Tetragonal SrCuIn2Ge from first principles

SrCuIn2Ge was derived from SrAuIn2Ge (I4mm; itself a constructed crystal) by replacing Au by Cu.

Structure relaxed by r2SCAN in a DFT program. Relaxed separately: PBEsol.

Computing times, on virtual CPUs of a shared AMD EPYC server
Method | k-points | One run
r2SCAN | 9×9×9 | 71 s on 1 CPU
PBEsol | 9×9×9 | 40 s on 1 CPU
r2SCAN+SOC | 9×9×9 | 2.4 min on 1 CPU
HSE06 | 7×7×7 | 68 s on 4 CPUs
One run is the wall time to compute the 5-atom cell from scratch, at fixed geometry with those k-points, plus any analysis of its bands, orbitals and charges, which differs between methods.

The plasma energy is the unscreened one, from the bands' slopes on the Fermi surface, which was sampled on a fine grid of its own, and not on the k-mesh. It is not the plasmon's energy, which is shifted by transitions between bands. Among metals that have been measured, Drude fits to optical data mostly come within 10% of such values for simple and noble metals. They are up to about 40% lower for transition metals and their compounds, and lower still for strongly correlated ones. The mean over directions is a root mean square, and can be far from the value in any one direction: here the values in the basal plane and along c differ by a factor of up to 1.9. The resistivity is only the part that phonons cause in a perfect, ordered crystal, by the Boltzmann equation with harmonic phonons and no thermal expansion. In tests, half of 74 compounds measured 1.1 to 2 times r2SCAN's value, or 1.2 to 2.1 times PBEsol's, in part from their defects. A quarter measured more, carbides often several times as much, and a few about a third less than was computed. The mean over directions is the inverse of the mean conductivity, and is near a polycrystal's value.

data_SrCuIn2Ge
_symmetry_space_group_name_H-M 'I4mm'
_symmetry_Int_Tables_number 107
_cell_length_a 4.472
_cell_length_b 4.472
_cell_length_c 11.475
_cell_angle_alpha 90
_cell_angle_beta 90
_cell_angle_gamma 90
loop_
_atom_site_label
_atom_site_fract_x
_atom_site_fract_y
_atom_site_fract_z
Ge1 0 0 0.4082
Sr1 0 0 0.9983
In1 0 0.5 0.2447
Cu1 0 0 0.6169

Method | Formation energy (eV/atom) | Volume per atom (Å³) | Resistivity from phonons at 300 K (mean over directions), in μΩ cm | Drude plasma energy (mean over directions), in eV
r2SCAN | −0.419 | 22.95 | 13.6 | 4.59
PBEsol | −0.372 | 22.36 | 13.2 | 4.73

It has no band gap in r2SCAN. It has none in HSE06 either.

At 0 K, r2SCAN finds no imaginary vibration in a supercell of 135 atoms.